Relaxed structures: amorphous Ge44Sb24Se32

A learned potential made each cell by melting and quenching, and DFT then relaxed it at 0 K.

A cell of the glass, with its volume free (Ge44Sb24Se32), relaxed in r2SCAN+rVV10:
100
Lattice="13.9901 0 0 0 13.9901 0 0 0 13.9901" pbc="T T T"
Se 7.688 8.222 0.438
Ge 2.417 11.066 0.606
Se 9.646 11.552 0.611
Ge 4.569 3.853 0.683
Ge 2.188 0.938 0.872
Sb 7.016 11.582 0.904
Se 11.528 3.653 1.091
Sb 7.401 3.516 1.352
Ge 10.496 7.836 1.422
Sb 7.183 0.433 1.598
Ge 1.11 12.861 1.62
Ge 4.241 6.134 1.755
Ge 2.84 2.882 2.196
Se 1.956 6.749 2.222
Se 4.055 10.274 2.211
Ge 11.627 13.44 2.229
Se 12.744 7.243 2.44
Sb 0.668 4.425 2.543
Ge 9.919 10.112 2.561
Ge 9.732 3.947 2.677
Ge 0.356 9.834 3.125
Ge 9.406 0.176 3.162
Se 13.077 1.206 3.226
Ge 9.667 6.361 3.324
Ge 5.415 0.157 3.639
Sb 7.375 10.462 3.654
Ge 6.445 3.916 3.824
Sb 12.044 11.292 3.855
Ge 4.505 2.426 3.958
Ge 5.431 6.154 4.005
Ge 1.246 12.106 3.985
Sb 3.949 11.933 4.244
Sb 7.592 7.584 4.513
Ge 11.734 6.614 4.558
Sb 10.291 2.232 4.651
Ge 8.513 12.584 4.895
Se 0.92 4.341 5.122
Se 0.586 8.404 5.226
Sb 13.464 13.675 5.324
Se 6.708 0.041 5.697
Se 4.042 8.966 5.841
Sb 7.838 2.979 5.969
Sb 12.401 4.465 6.041
Ge 12.199 8.559 6.121
Sb 1.664 1.651 6.247
Sb 3.818 6.35 6.202
Se 4.056 2.826 6.281
Se 9.404 5.15 6.612
Se 10.032 12.203 6.675
Sb 1.426 10.27 6.932
Ge 7.239 7.91 7.138
Se 2.744 13.362 7.143
Sb 5.873 10.219 7.237
Se 9.541 8.613 7.615
Se 12.883 6.716 7.805
Se 13.044 10.929 7.803
Sb 5.878 5.806 8.147
Se 9.573 1.159 8.533
Ge 8.852 11.021 8.508
Ge 0.67 2.739 8.605
Ge 9.495 4.843 8.981
Sb 6.255 13.777 9.165
Se 13.36 0.583 9.343
Se 6.047 2.397 9.251
Ge 3.535 13.758 9.321
Ge 2.12 9.249 9.41
Se 11.717 4.07 9.724
Ge 9.715 7.255 9.675
Ge 8.32 2.788 9.83
Sb 4.72 9.887 9.836
Ge 11.304 1.75 10.042
Ge 12.143 7.747 9.967
Se 2.648 1.986 10.063
Ge 4.717 7.194 10.132
Ge 12.493 10.237 10.177
Se 2.212 6.94 10.281
Se 10.468 11.56 10.307
Se 7.666 8.001 10.634
Ge 2.239 12.513 11.03
Ge 0.828 10.512 11.074
Ge 0.972 0.636 11.301
Se 7.123 13.37 11.594
Se 10.681 1.264 12.249
Ge 6.114 11.251 12.242
Se 9.171 5.098 12.275
Ge 5.331 6.139 12.324
Sb 12.88 6.585 12.273
Ge 8.574 2.515 12.356
Se 3.786 4.316 12.421
Ge 8.341 9.674 12.367
Ge 3.814 12.196 12.908
Sb 1.794 6.952 13.194
Sb 12.142 9.231 13.177
Ge 0.889 9.498 13.375
Sb 0.01 1.814 13.462
Se 4.223 0.489 13.627
Ge 7.382 5.875 13.783
Ge 10.956 5.73 13.95
Se 4.396 7.842 13.891
Sb 12.981 13.108 13.938

A cell of the glass, with its volume free (Ge44Sb24Se32), relaxed in r2SCAN+rVV10:
100
Lattice="13.995 0 0 0 13.995 0 0 0 13.995" pbc="T T T"
Se 5.13 12.136 0.003
Se 6.03 6.395 0.232
Ge 0.634 3.214 0.3
Sb 2.122 1.013 0.395
Se 5.03 2.654 0.423
Ge 2.055 5.205 0.437
Se 8.886 3.871 0.733
Sb 11.795 5.962 0.807
Sb 3.478 8.613 0.908
Ge 2.991 11.237 0.861
Ge 10.657 12.248 0.857
Ge 4.418 4.878 1.122
Se 7.608 0.207 1.215
Sb 11.39 8.775 1.386
Ge 7.118 2.495 1.564
Sb 0.323 9.13 1.595
Se 8.48 8.285 1.715
Sb 13.077 13.048 1.652
Ge 0.319 6.43 1.781
Ge 11.898 1.496 1.999
Ge 7.13 10.358 2.282
Se 13.596 3.148 2.551
Ge 9.264 11.676 2.867
Ge 1.996 0.726 3.108
Ge 2.982 12.436 3.077
Sb 10.426 5.04 3.213
Ge 5.018 4.82 3.512
Se 5.341 12.788 3.571
Ge 8.55 6.956 3.735
Sb 5.008 9.058 3.686
Se 6.856 3.289 3.804
Ge 10.692 9.892 3.782
Se 10.507 1.568 4.001
Ge 4.07 1.653 4.223
Ge 0.409 9.645 4.188
Ge 0.074 5.985 4.281
Ge 6.156 6.789 4.395
Se 11.865 6.874 4.49
Se 3.019 3.972 4.558
Ge 9.629 13.419 4.576
Se 0.162 0.228 4.707
Se 12.572 11.043 4.722
Se 2.313 11.021 4.995
Sb 7.174 10.084 5.56
Se 0.914 7.833 5.748
Sb 9.551 8.473 5.74
Se 7.667 0.398 5.763
Ge 13.619 4.322 6.086
Ge 5.848 12.557 6.092
Ge 0.362 2.016 6.305
Se 3.528 0.288 6.389
Sb 5.309 8.117 6.548
Se 11.252 4.397 6.555
Se 10.664 12.65 6.627
Ge 1.317 12.736 6.702
Ge 12.703 8.16 7.311
Ge 2.55 2.138 7.586
Se 7.484 3.822 7.563
Ge 9.316 0.337 7.66
Sb 3.534 4.645 7.73
Ge 10.714 2.507 7.968
Se 12.924 1.25 8.13
Ge 0.88 4.802 8.146
Se 13.39 10.473 8.099
Sb 7.485 6.286 8.415
Se 7.206 11.304 8.701
Se 2.846 11.699 8.837
Se 2.274 7.912 8.988
Ge 0.077 6.885 9.109
Se 5.881 0.625 9.265
Sb 9.109 9.589 9.497
Ge 1.311 10.04 9.522
Ge 7.905 13.442 9.504
Ge 0.166 2.907 9.631
Ge 6.625 2.914 9.737
Se 2.13 1.525 9.893
Sb 10.023 6.218 9.916
Ge 10.561 3.598 10.191
Ge 11.656 10.598 10.26
Se 5.868 6.292 10.542
Se 11.303 13.066 10.478
Sb 4.099 4.257 10.624
Sb 4.792 9.591 10.947
Se 8.672 2.451 11.099
Sb 3.903 12.308 11.402
Ge 9.143 12.981 11.607
Sb 13.493 6.233 11.702
Sb 12.756 3.27 11.945
Ge 2.202 5.944 12.036
Sb 0.367 9.631 12.006
Sb 8.691 10.388 12.199
Se 9.104 6.615 12.284
Ge 2.772 8.361 12.279
Ge 7.225 4.942 12.505
Ge 1.622 11.811 12.827
Sb 13.873 13.807 12.997
Ge 11.218 10.424 13.209
Sb 5.95 9.609 13.648
Ge 9.534 0.199 13.771
Ge 10.71 2.405 13.944

A cell of the glass, with its volume free (Ge44Sb24Se32), relaxed in r2SCAN+rVV10:
100
Lattice="14.0404 0 0 0 14.0404 0 0 0 14.0404" pbc="T T T"
Ge 4.546 9.149 0.31
Se 6.45 4.111 0.493
Ge 13.197 2.301 0.703
Sb 11.99 12.369 1.107
Se 2.487 8.369 1.375
Sb 1.79 2.171 1.486
Se 12.69 7.965 1.705
Se 10.106 4.719 1.844
Sb 3.156 12.465 1.773
Sb 2.886 4.794 1.888
Se 6.408 8.101 1.899
Ge 1.392 10.389 2.125
Se 8.998 13.337 2.148
Se 5.628 1.458 2.314
Ge 0.497 5.921 2.397
Se 5.58 11.573 2.425
Ge 11.668 3.045 2.548
Se 13.621 13.55 2.718
Ge 8.93 10.396 2.855
Ge 6.835 13.672 3.213
Se 9.355 7.651 3.439
Se 13.39 4.168 3.842
Ge 11.574 8.522 3.831
Ge 2.16 1.322 4.016
Se 11.115 10.816 4.076
Se 10.709 1.79 4.329
Sb 5.38 7.882 4.337
Ge 2.304 12.948 4.254
Ge 4.469 1.955 4.399
Sb 4.644 4.606 4.455
Ge 0.035 11.85 4.47
Sb 8.298 2.799 4.557
Ge 0.942 6.673 4.735
Ge 5.484 10.674 4.757
Se 2.105 8.773 5.047
Se 7.876 11.012 5.127
Ge 0.733 2.736 5.414
Sb 7.804 0.161 5.683
Ge 12.775 7.27 5.734
Sb 8.041 8.079 5.659
Ge 4.108 12.495 5.846
Sb 2.304 4.819 6.171
Ge 5.283 0.637 6.336
Se 11.432 5.335 6.254
Se 12.96 13.543 6.348
Ge 9.199 5.918 6.911
Ge 5.506 4.604 7.137
Se 2.2 0.806 7.23
Sb 8.152 3.504 7.402
Ge 1.802 9.204 7.421
Ge 13.852 1.553 7.501
Se 5.538 6.98 7.574
Se 12.107 10.379 7.791
Ge 13.456 8.375 7.859
Ge 3.168 11.426 7.916
Ge 0.02 12.063 8.009
Sb 10.463 1.853 8.185
Se 5.466 10.57 8.366
Ge 4.233 1.092 8.615
Sb 0.039 4.658 8.828
Se 9.136 7.227 8.941
Sb 3.394 7.578 8.974
Ge 4.304 3.573 9.086
Se 9.374 11.672 9.373
Ge 13.013 6.9 9.845
Se 7.127 0.57 9.883
Ge 9.481 0.066 10.05
Se 12.769 13.004 10.084
Ge 10.7 6.03 10.228
Ge 10.629 3.519 10.256
Sb 2.463 5.148 10.271
Ge 11.627 10.722 10.255
Ge 4.771 9.462 10.401
Sb 3.495 12.707 10.375
Se 1.283 9.563 10.662
Se 5.966 3.972 10.778
Sb 13.133 2.886 10.918
Sb 1.969 1.056 11.176
Se 6.984 8.851 11.2
Ge 7.827 11.053 11.228
Ge 6.134 12.896 11.221
Sb 0.345 7.523 12.106
Ge 3.115 10.527 12.085
Ge 0.119 13.332 12.127
Sb 8.908 2.997 12.242
Ge 10.118 0.648 12.445
Se 9.877 6.608 12.47
Se 4.645 7.042 12.838
Ge 4.749 3.623 12.872
Ge 2.934 5.305 13.249
Se 9.234 10.952 13.174
Sb 13.259 4.543 13.259
Sb 12.127 8.991 13.284
Ge 12.355 0.373 13.435
Sb 3.668 1.147 13.489
Ge 10.618 4.549 13.546
Se 6.305 13.534 13.532
Sb 0.082 11.039 13.766
Ge 8.648 13.203 13.805
Ge 6.866 6.446 13.966

A cell of the glass, with its volume free (Ge44Sb24Se32), relaxed in r2SCAN+rVV10:
100
Lattice="14.0134 0 0 0 14.0134 0 0 0 14.0134" pbc="T T T"
Ge 2.519 0.874 0.039
Ge 8.35 5.147 0.03
Sb 7.678 8.88 0.082
Ge 0.878 12.876 0.131
Se 11.578 10.854 0.176
Ge 3.799 6.35 0.4
Se 9.926 3.418 0.476
Se 1.367 6.234 0.537
Se 12.885 0.245 0.639
Se 4.753 4.191 0.841
Sb 3.796 10.365 0.853
Sb 8.633 11.533 0.898
Ge 12.133 8.797 1.264
Sb 13.85 3.868 1.509
Sb 4.852 0.552 1.802
Ge 4.296 8.045 2.09
Ge 1.614 11.456 2.082
Sb 5.963 11.885 2.105
Se 8.871 0.207 2.38
Ge 7.96 5.64 2.426
Ge 6.694 7.768 2.401
Ge 9.974 8.58 2.42
Ge 0.21 9.389 2.407
Ge 1.099 7.115 2.819
Ge 13.262 0.553 2.919
Se 10.198 6.256 3.006
Se 1.506 1.376 3.196
Se 11.969 2.524 3.365
Se 13.604 5.526 3.643
Ge 5.969 2.266 3.717
Ge 9.141 12.104 3.735
Sb 3.034 13.323 3.843
Ge 7.953 3.72 3.936
Se 3.214 6.914 3.894
Ge 9.752 1.612 4.214
Se 10.581 9.842 4.41
Ge 12.975 10.289 4.364
Se 7.185 8.989 4.517
Ge 12.886 12.744 4.539
Ge 6.777 11.595 4.749
Se 4.066 3.24 4.923
Se 10.682 13.202 5.406
Se 6.664 0.871 5.734
Ge 4.174 0.999 5.796
Se 3.678 10.05 5.77
Ge 7.074 4.705 6.043
Ge 5.479 8.555 6.297
Sb 0.717 13.578 6.258
Sb 0.173 7.231 6.615
Se 8.697 6.428 6.683
Sb 13.078 1.871 6.843
Ge 5.202 6.111 6.932
Sb 12.892 9.737 6.953
Se 3.006 5.192 7.27
Sb 10.332 4.579 7.401
Se 8.822 10.36 7.391
Sb 7.333 2.634 7.79
Ge 3.227 10.71 8.044
Se 3.684 0.638 8.137
Ge 12.293 6.148 8.18
Ge 6.783 9.466 8.202
Sb 0.673 11.608 8.35
Se 11.067 1.182 8.373
Ge 1.907 6.917 8.651
Sb 11.573 12.663 8.675
Sb 0.972 2.673 8.77
Sb 6.858 13.457 9.005
Sb 4.734 2.816 9.199
Ge 5.431 11.252 9.232
Se 5.812 5.915 9.266
Se 3.373 8.657 9.318
Ge 9.053 11.875 9.253
Ge 13.32 4.518 9.665
Sb 11.487 8.223 9.675
Ge 7.203 7.76 9.89
Sb 9.281 4.237 10.115
Ge 9.383 6.875 10.606
Ge 0.911 5.923 10.758
Sb 2.127 12.692 10.865
Sb 0.301 0.869 10.964
Ge 5.775 1.005 10.981
Se 9.202 10.573 11.242
Ge 12.199 13.102 11.218
Sb 11.779 3.283 11.404
Ge 13.257 7.652 11.639
Se 5.16 10.794 11.579
Se 2.369 4.225 11.754
Ge 6.025 8.587 11.943
Se 0.652 9.562 12.018
Se 10.27 0.155 12.127
Se 4.17 7.016 12.172
Ge 8.328 12.647 12.316
Se 4.048 13.834 12.3
Sb 6.211 4.211 12.627
Ge 13.414 11.476 12.731
Se 7.148 1.791 12.79
Ge 0.908 2.651 12.982
Ge 9.461 7.112 13.06
Ge 11.864 7.051 13.605
Ge 11.91 4.59 13.762

A cell of the glass, with its volume free (Ge44Sb24Se32), relaxed in r2SCAN+rVV10:
100
Lattice="13.9439 0 0 0 13.9439 0 0 0 13.9439" pbc="T T T"
Se 7.585 13.789 0.13
Ge 2.666 9.794 0.227
Ge 12.808 5.525 0.295
Sb 6.465 7.863 0.255
Se 4.001 13.368 0.599
Sb 3.644 7.393 0.783
Se 9.895 7.583 0.827
Ge 0.26 9.272 0.997
Sb 6.992 10.614 0.992
Ge 12.073 10.739 1.038
Se 0.591 13.361 1.014
Ge 11.485 3.588 1.064
Ge 4.383 11.117 1.512
Ge 1.009 1.721 1.688
Sb 5.549 3.295 1.9
Ge 13.755 7.059 2.021
Ge 4.592 0.838 2.51
Sb 9.52 4.65 2.525
Ge 10.658 9.231 2.47
Sb 1.474 5.082 2.624
Ge 13.1 12.377 2.614
Ge 12.833 2.35 2.728
Sb 6.869 7.453 3.132
Se 9.357 2.148 3.433
Sb 8.269 9.958 3.576
Ge 2.444 1.193 3.657
Ge 12.167 7.723 3.767
Sb 1.203 10.709 3.754
Se 6.325 13.829 3.845
Ge 7.027 2.245 3.92
Se 4.564 8.348 4.001
Ge 12.396 0.348 4.121
Ge 10.229 12.91 4.147
Sb 4.144 10.952 4.173
Sb 13.639 4.006 4.607
Sb 3.439 5.444 4.67
Sb 11.19 5.47 4.765
Sb 1.016 13.371 5.115
Se 11.542 11.275 5.53
Sb 13.785 8.891 5.593
Sb 3.194 2.725 5.747
Ge 1.756 7.038 6.083
Se 8.878 13.528 6.317
Sb 6.939 2.933 6.693
Se 9.177 8.165 6.683
Ge 12.642 0.711 6.805
Se 5.706 6.31 6.823
Se 11.383 2.81 6.923
Se 3.728 13.007 6.874
Ge 0.973 1.939 7.234
Se 2.871 8.9 7.198
Se 6.431 10.155 7.186
Ge 9.589 5.846 7.337
Ge 9.263 1.858 7.441
Ge 10.136 11.745 7.396
Se 0.305 6.025 7.725
Ge 5.058 8.309 7.856
Ge 7.321 5.207 8.242
Se 0.893 11.615 8.209
Ge 5.103 11.718 8.382
Ge 1.97 13.793 8.411
Sb 5.279 1.423 8.525
Ge 9.757 9.555 8.497
Ge 1.134 3.993 8.822
Se 12.128 9.2 8.9
Se 6.779 13.246 9.058
Se 11.191 12.988 9.156
Se 3.512 4.198 9.271
Se 11.009 5.891 9.319
Ge 12.907 11.355 9.583
Se 9.327 1.938 9.842
Se 5.03 8.252 10.231
Se 13.495 0.908 10.307
Se 3.234 0.022 10.462
Ge 4.286 10.601 10.496
Ge 6.581 4.946 10.638
Sb 1.28 7.987 10.746
Sb 6.898 2.3 10.784
Se 13.695 4.573 10.838
Sb 8.399 9.229 10.814
Ge 9.866 6.927 11.119
Ge 4.207 4.774 11.534
Ge 2.16 10.269 11.746
Sb 9.316 13.067 11.929
Ge 1.261 0.226 11.956
Ge 12.98 2.462 12.058
Se 5.967 11.222 12.1
Sb 13.639 11.452 12.127
Se 8.389 5.336 12.201
Ge 2.685 6.492 12.424
Se 9.997 10.593 12.457
Ge 5.59 13.658 12.487
Ge 13.42 8.752 12.597
Ge 10.516 2.398 13.003
Ge 0.933 4.871 13.025
Ge 11.512 7.201 12.962
Se 4.069 2.831 13.071
Ge 1.566 2.486 13.318
Se 11.2 0.049 13.422
Sb 7.629 2.483 13.766

A cell of the glass, with its volume free (Ge44Sb24Se32), relaxed in r2SCAN+rVV10:
100
Lattice="13.9551 0 0 0 13.9551 0 0 0 13.9551" pbc="T T T"
Sb 0.535 10.759 0.099
Sb 3.022 2.059 0.315
Ge 11.831 10.676 0.422
Ge 9.69 0.158 0.742
Ge 5.12 8.928 0.791
Ge 12.638 6.307 1.242
Sb 1.326 6.141 1.298
Sb 5.679 13.464 1.426
Sb 8.686 5.149 1.645
Sb 8.199 12.093 1.604
Sb 1.096 0.354 1.706
Se 4.804 5.721 1.651
Se 6.72 2.035 1.828
Se 4.088 10.98 1.751
Ge 9.038 7.823 1.853
Sb 11.479 3.93 2.03
Ge 6.805 8.58 2.718
Sb 4.15 3.367 2.756
Ge 11.369 7.923 2.771
Ge 13.764 2.41 2.914
Ge 12.081 10.3 2.863
Sb 10.305 1.224 3.107
Se 1.316 8.612 3.226
Ge 0.558 11.022 3.392
Sb 1.489 4.396 3.524
Ge 5.234 6.94 3.741
Ge 7.854 1.921 3.948
Se 3.261 0.733 4.074
Ge 5.242 13.205 4.067
Ge 4.512 10.809 4.151
Ge 3.362 8.546 4.429
Se 6.855 10.269 4.426
Se 10.436 11.039 4.426
Sb 8.344 4.48 4.546
Ge 11.09 4.567 4.595
Sb 12.022 13.136 4.761
Ge 11.234 6.974 5.021
Se 13.867 1.571 5.207
Ge 6.463 0.72 5.678
Ge 5.94 5.781 5.908
Se 0.003 11.493 5.925
Ge 4.244 1.782 6.015
Se 9.186 7.733 6.034
Ge 1.831 5.244 6.072
Se 13.176 7.93 6.073
Ge 2.345 12.396 6.109
Ge 12.529 3.31 6.187
Ge 4.033 4.188 6.365
Sb 2.386 7.819 6.792
Se 9.012 12.41 7.224
Ge 11.076 13.659 7.274
Se 2.599 0.767 7.493
Se 8.884 3.301 7.492
Se 4.948 7.605 7.464
Se 0.125 4.484 7.584
Ge 11.015 2.171 7.74
Ge 7.351 0.014 7.863
Sb 8.758 6.332 8.289
Ge 12.465 8.024 8.337
Se 11.155 10.026 8.29
Se 2.311 11.328 8.364
Se 5.738 12.291 8.448
Se 3.809 4.17 8.775
Ge 12.559 12.529 9.033
Ge 5.621 5.779 9.126
Ge 3.627 13.203 9.139
Se 11.218 6.237 9.235
Ge 8.005 1.92 9.373
Se 13.716 0.932 9.567
Se 0.533 7.992 9.65
Se 7.988 8.529 9.781
Sb 12.003 2.904 10.175
Sb 5.502 2.117 10.49
Ge 10.243 9.52 10.524
Ge 9.955 1.39 10.881
Se 8.884 11.665 10.875
Ge 10.91 13.062 10.987
Sb 3.107 10.327 11.211
Sb 0.308 11.091 11.188
Ge 3.201 0.358 11.379
Se 1.525 4.742 11.409
Se 8.986 5.114 11.455
Ge 0.807 13.724 11.465
Sb 4.744 6.608 11.577
Ge 0.551 6.954 11.856
Sb 7.509 7.342 12.122
Se 6.745 0.441 12.216
Sb 5.192 3.998 12.679
Se 6.18 9.89 12.667
Se 3.815 12.381 12.693
Se 12.264 6.719 12.82
Ge 8.681 1.647 12.972
Ge 7.855 3.977 13.214
Ge 8.299 10.884 13.192
Se 12.913 2.801 13.254
Sb 2.28 8.507 13.352
Ge 11.498 12.994 13.442
Ge 13.541 0.46 13.497
Sb 9.986 8.822 13.466
Ge 1.143 3.908 13.623
